Relaxed structures: amorphous Co54Fe31Zr15

A learned potential made each cell by melting and quenching, and DFT then relaxed it at 0 K.

A cell of the glass, with its volume free (Co54Fe31Zr15), relaxed in r2SCAN:
100
Lattice="10.8964 0 0 0 10.8964 0 0 0 10.8964" pbc="T T T"
Co 4.872 6.442 0.113
Zr 10.626 4.488 0.264
Fe 10.769 7.481 0.332
Zr 6.144 2.129 0.518
Co 10.828 9.976 0.456
Co 3.244 1.763 0.629
Fe 4.065 4.091 0.638
Co 8.713 6.493 0.622
Fe 0.184 1.585 0.739
Zr 2.403 6.256 0.945
Fe 8.652 0.32 0.974
Co 3.862 8.566 1.03
Co 6.505 10.121 0.988
Co 6.543 5.03 1.125
Fe 2.259 10.633 1.087
Fe 6.71 7.646 1.409
Fe 8.602 2.766 1.731
Co 1.821 3.657 1.936
Co 4.561 0.119 1.964
Co 1.33 8.606 1.98
Zr 9.27 8.587 2.437
Co 0.161 10.608 2.641
Fe 1.781 1.309 2.82
Fe 0.477 6.518 2.783
Co 5.192 8.839 2.813
Zr 8.611 5.368 2.912
Co 6.691 1.222 3.032
Fe 10.68 2.859 3.044
Fe 6.439 3.605 2.986
Zr 4.085 2.474 3.094
Zr 5.145 6.092 3.09
Fe 9.011 0.684 3.233
Fe 2.938 9.896 3.37
Co 2.89 7.532 3.488
Co 7.123 9.835 3.461
Fe 2.511 5.085 3.733
Fe 8.475 2.956 4.24
Co 7.423 7.449 4.175
Co 0.752 8.962 4.312
Co 0.165 4.79 4.353
Co 10.831 0.926 4.645
Co 1.903 2.86 4.638
Co 10.044 7.025 4.692
Co 4.403 4.259 4.949
Co 4.792 8.285 4.914
Co 2.268 0.526 5.129
Co 6.047 2.505 5.123
Co 6.838 4.802 5.083
Co 1.494 6.757 5.136
Fe 9.416 9.28 5.127
Zr 4.942 10.849 5.153
Zr 8.018 0.646 5.657
Co 3.854 6.35 5.704
Co 8.966 5.103 5.822
Co 2.576 9.035 5.844
Fe 6.947 9.013 5.839
Co 3.79 2.284 6.075
Co 6.123 6.668 6.095
Zr 10.589 2.96 6.211
Co 2.277 4.48 6.346
Co 8.569 7.308 6.427
Co 7.733 3.142 6.637
Co 0.098 5.722 6.736
Co 0.197 8.092 6.785
Zr 0.304 10.75 7.014
Co 5.311 4.169 7.128
Fe 5.828 1.521 7.339
Co 4.575 8.601 7.316
Co 3.327 0.14 7.373
Co 1.873 2.119 7.426
Fe 2.411 6.797 7.382
Co 8.877 9.465 7.626
Fe 7.304 5.274 7.79
Fe 6.308 10.14 7.857
Fe 8.688 1.38 8.049
Co 7.016 7.863 8.028
Co 5.018 6.402 8.219
Co 2.225 9.102 8.166
Fe 9.369 3.902 8.399
Co 1.037 4.5 8.508
Co 6.954 2.894 8.83
Zr 9.56 6.557 8.771
Zr 3.917 2.594 8.884
Fe 0.106 2.222 9
Co 10.882 8.983 9.093
Fe 3.285 5.207 9.303
Co 1.207 6.793 9.352
Fe 1.654 0.425 9.539
Co 3.549 7.67 9.491
Co 9.896 0.164 9.576
Co 7.158 0.408 9.641
Co 5.621 4.531 9.707
Co 5.718 8.475 9.939
Zr 4.294 10.516 9.929
Fe 6.951 6.503 9.96
Fe 8.893 2.234 10.301
Zr 8.329 8.975 10.276
Fe 1.9 3.27 10.393
Fe 8.025 4.421 10.355
Fe 1.859 8.819 10.518

A cell of the glass, with its volume free (Co54Fe31Zr15), relaxed in r2SCAN:
100
Lattice="10.8926 0 0 0 10.8926 0 0 0 10.8926" pbc="T T T"
Zr 8.71 7.016 0.072
Fe 0.446 7.949 0.281
Fe 1.531 10.677 0.34
Co 7.197 3.25 0.42
Zr 1.389 5.346 0.402
Zr 3.165 8.272 0.457
Co 7.393 9.504 0.465
Co 6.537 5.436 0.908
Fe 10.61 1.179 1.042
Co 9.234 4.714 1.073
Fe 5.129 10.041 1.104
Co 6.597 0.93 1.553
Co 3.862 1.25 1.593
Co 3.261 3.894 1.579
Fe 6.274 7.625 1.753
Co 8.685 2.312 1.976
Fe 8.717 10.878 2.022
Co 10.802 3.369 2.241
Fe 4.102 6.093 2.196
Co 10.758 6.679 2.246
Fe 8.776 8.54 2.233
Co 2.918 10.098 2.275
Co 1.551 1.526 2.426
Zr 5.604 3.172 2.537
Zr 0.345 9.652 2.611
Co 8.289 6.408 2.715
Co 2.046 7.447 2.686
Co 6.71 9.799 2.901
Fe 7.952 4.226 3.05
Fe 4.418 8.61 3.302
Fe 5.039 0.401 3.465
Zr 1.991 4.728 3.623
Co 6.018 5.888 3.567
Co 10.213 1.026 3.711
Co 3.338 2.418 3.675
Fe 10.131 5.204 3.91
Co 7.436 1.344 3.964
Co 8.747 9.871 4.175
Fe 7.037 7.95 4.276
Fe 10.067 7.731 4.381
Co 0.87 2.566 4.473
Zr 2.47 0.281 4.649
Co 3.66 6.796 4.562
Co 4.406 4.45 4.679
Co 1.939 8.671 4.677
Co 6.647 3.938 5.008
Co 5.08 2.067 5.108
Zr 9.22 3.141 5.242
Co 8.05 5.9 5.152
Co 1.071 6.512 5.195
Co 10.845 10.001 5.429
Fe 6.57 10.45 5.409
Co 4.4 9.085 5.735
Fe 8.962 0.512 5.884
Co 0.645 4.232 6.062
Fe 7.012 1.998 6.413
Zr 2.758 2.824 6.443
Co 3.084 5.36 6.391
Fe 9.922 6.114 6.502
Zr 5.682 6.372 6.455
Fe 0.3 1.349 6.646
Zr 8.571 8.581 6.554
Fe 2.73 7.687 6.693
Co 0.438 8.169 6.835
Co 1.956 10.03 6.883
Co 5.214 3.642 7.068
Co 7.587 4.259 7.241
Zr 4.72 0.521 7.308
Co 6.074 8.916 7.362
Fe 7.523 0.036 7.773
Fe 9.934 4.094 7.838
Fe 1.207 5.714 7.773
Co 9.045 1.98 7.92
Co 10.123 10.344 7.963
Fe 8.161 6.379 8.221
Co 3.757 9.126 8.394
Co 2.169 0.774 8.461
Co 3.896 6.746 8.487
Fe 1.091 3.294 8.624
Co 6.597 2.448 8.777
Co 3.139 4.587 8.79
Co 10.208 7.867 8.81
Co 4.024 2.486 8.859
Co 5.934 4.877 9.039
Co 8.152 9.061 9.148
Fe 1.24 9.453 9.156
Fe 0.065 1.033 9.436
Co 1.822 7.197 9.375
Co 10.39 5.634 9.493
Co 8.208 4.285 9.567
Fe 5.974 10.336 9.581
Zr 5.953 7.581 9.729
Co 3.673 10.758 10.152
Zr 8.3 1.007 10.288
Fe 10.24 3.244 10.451
Fe 5.343 1.561 10.62
Co 4.091 5.908 10.707
Fe 9.959 9.805 10.738
Zr 2.188 2.348 10.791
Co 4.8 3.786 10.775

A cell of the glass, with its volume free (Co54Fe31Zr15), relaxed in r2SCAN:
100
Lattice="10.8981 0 0 0 10.8981 0 0 0 10.8981" pbc="T T T"
Fe 6.723 6.513 0.018
Co 6.837 0.159 0.065
Co 4.434 0.675 0.248
Zr 2.599 6.525 0.391
Fe 0.325 2.712 0.502
Zr 1.181 9.32 0.502
Co 2.223 1.28 0.556
Fe 2.572 3.687 0.729
Fe 10.757 6.648 0.817
Co 7.24 4.18 1.016
Co 4.811 4.88 0.997
Co 5.139 7.75 1.159
Co 6.227 2.149 1.251
Co 7.431 8.621 1.347
Co 9.646 4.293 1.486
Fe 8.526 6.348 1.507
Co 10.727 0.411 1.551
Co 8.303 0.081 1.823
Co 0.89 4.779 2.099
Co 4.087 2.285 2.23
Fe 9.701 8.662 2.195
Co 3.297 8.715 2.324
Zr 5.492 10.372 2.29
Co 6.339 6.107 2.417
Fe 2.87 0.21 2.536
Co 1.422 7.237 2.576
Co 9.445 2.275 2.698
Co 3.07 4.494 2.803
Co 3.953 6.515 2.853
Zr 1.198 2.294 3.169
Co 10.209 6.323 3.181
Co 5.485 3.947 3.409
Fe 8.053 4.701 3.409
Co 7.745 9.557 3.646
Zr 7.124 1.749 3.72
Fe 8.023 7.217 3.748
Fe 9.675 0.012 3.755
Fe 5.563 7.982 3.77
Zr 1.066 9.41 3.883
Co 10.212 4.037 4.122
Co 4.56 1.263 4.506
Fe 3.781 9.84 4.493
Co 3.258 3.202 4.677
Co 2.913 7.698 4.705
Zr 1.46 5.485 4.8
Co 9.619 8.593 4.911
Co 4.174 5.63 5.009
Co 6.475 5.751 4.989
Fe 6.108 10.243 5.101
Fe 2.109 0.689 5.252
Co 7.782 3.636 5.475
Co 9.97 6.364 5.499
Zr 9.854 1.832 5.691
Co 5.308 3.647 5.805
Co 7.287 8.206 5.77
Co 8.379 10.461 5.913
Fe 4.976 8.003 6.128
Fe 1.246 3.142 6.248
Co 10.836 10.199 6.162
Fe 0.685 7.864 6.429
Fe 2.424 9.395 6.612
Fe 9.724 4.327 6.683
Fe 8.075 6.146 6.651
Co 4.398 10.651 6.695
Zr 6.526 1.521 6.782
Fe 3.503 1.883 6.761
Co 3.131 4.394 6.839
Fe 3.006 6.868 7.059
Co 5.087 5.761 7.343
Co 1.091 0.987 7.357
Co 6.529 9.596 7.489
Co 6.972 4.355 7.6
Zr 9.12 8.548 7.867
Co 8.459 2.608 8.045
Zr 0.797 5.599 7.987
Fe 9.81 0.513 8.159
Fe 4.806 3.274 8.192
Fe 4.479 8.789 8.318
Fe 6.691 7.12 8.392
Co 10.616 2.891 8.511
Co 0.536 9.615 8.523
Co 7.696 0.185 8.802
Fe 5.311 0.38 8.988
Co 2.317 8.039 8.977
Zr 2.761 10.808 9.004
Zr 2.154 2.876 9.057
Co 3.455 5.113 9.273
Fe 6.662 2.535 9.566
Co 5.875 4.822 9.634
Zr 8.875 5.128 9.595
Co 0.081 7.473 9.603
Co 4.731 7.016 9.747
Co 0.387 0.781 9.94
Fe 6.541 8.995 9.973
Co 0.679 4.776 10.43
Co 4.467 2.887 10.533
Fe 8.831 7.776 10.464
Fe 9.282 10.107 10.542
Zr 8.867 1.944 10.798
Co 3.974 9.253 10.785

A cell of the glass, with its volume free (Co54Fe31Zr15), relaxed in r2SCAN:
100
Lattice="10.9004 0 0 0 10.9004 0 0 0 10.9004" pbc="T T T"
Co 5.595 6.025 0.123
Co 3.465 10.435 0.358
Co 6.645 7.974 0.536
Co 7.549 10.172 0.517
Fe 10.455 8.526 0.632
Co 0.079 1.788 0.955
Co 2.718 1.809 0.967
Co 3.315 5.816 1.15
Co 5.422 0.852 1.284
Zr 5.595 3.631 1.291
Co 1.186 10.646 1.285
Zr 7.999 1.725 1.449
Co 8.989 4.079 1.561
Fe 9.968 6.298 1.81
Zr 2.57 8.408 1.836
Fe 5.201 9.455 1.827
Zr 1.2 4.063 1.933
Fe 8.499 8.372 2.01
Fe 9.705 10.734 2.058
Co 4.981 7.106 2.191
Zr 7.387 5.946 2.633
Co 3.58 0.195 2.748
Co 1.065 6.498 2.754
Co 7.111 10.489 2.803
Co 1.375 1.462 2.943
Co 3.498 2.919 2.962
Fe 10.816 8.866 2.961
Co 9.997 2.395 3.077
Fe 3.358 5.738 3.479
Fe 5.613 1.823 3.605
Co 7.707 3.424 3.556
Co 9.942 4.648 3.743
Fe 6.583 8.454 3.787
Fe 1.692 10.228 3.868
Co 5.41 4.313 4.004
Co 4.005 8.534 3.959
Co 10.381 0.445 4.217
Fe 8.018 1.055 4.267
Fe 8.827 9.585 4.348
Co 5.467 6.486 4.54
Co 1.628 7.886 4.471
Fe 1.03 3.063 4.569
Zr 9.706 7.064 4.668
Fe 5.311 10.598 4.737
Fe 3.044 1.399 4.824
Fe 1.356 5.457 4.925
Co 7.828 5.09 5.312
Fe 3.445 3.798 5.382
Co 6.513 3.122 5.627
Co 0.037 9.463 5.575
Fe 3.288 6.88 5.724
Zr 9.38 2.754 5.802
Co 0.944 0.901 5.907
Co 7.403 7.326 5.87
Fe 5.242 8.38 6.006
Fe 7.255 9.675 6.134
Co 10.443 5.06 6.284
Zr 2.806 9.661 6.287
Co 6.978 1.022 6.355
Co 4.595 1.853 6.488
Co 9.413 0.134 6.649
Fe 0.607 7.443 6.68
Co 1.261 3.352 6.873
Zr 5.281 5.315 6.897
Co 9.217 8.796 7.224
Fe 2.288 5.432 7.389
Co 9.027 6.507 7.47
Fe 5.236 10.56 7.539
Fe 2.51 1.249 7.636
Fe 7.714 4.521 7.694
Co 4.079 7.698 7.89
Co 0.787 10.036 7.925
Co 0.022 1.541 8.019
Fe 6.273 2.559 8.053
Co 3.694 3.565 8.066
Co 8.503 1.837 8.17
Fe 9.888 3.838 8.352
Co 0.221 5.748 8.515
Co 1.96 7.728 8.497
Zr 6.511 7.873 8.478
Co 7.472 10.512 8.49
Co 3.358 9.907 8.884
Co 10.528 8.057 9.047
Co 5.669 4.402 9.434
Fe 3.724 5.829 9.408
Zr 1.494 3.314 9.567
Zr 4.321 1.58 9.712
Co 1.651 0.665 9.898
Co 8.453 8.622 9.941
Zr 9.907 10.764 9.853
Co 6.983 1.316 10.043
Fe 7.715 3.568 10.106
Co 9.646 2.357 10.169
Zr 8.541 6.108 10.201
Fe 1.522 9.221 10.234
Fe 5.584 10.019 10.152
Co 4.09 8.024 10.43
Co 10.374 4.464 10.745
Zr 1.187 6.453 10.755
Co 3.538 3.9 10.858
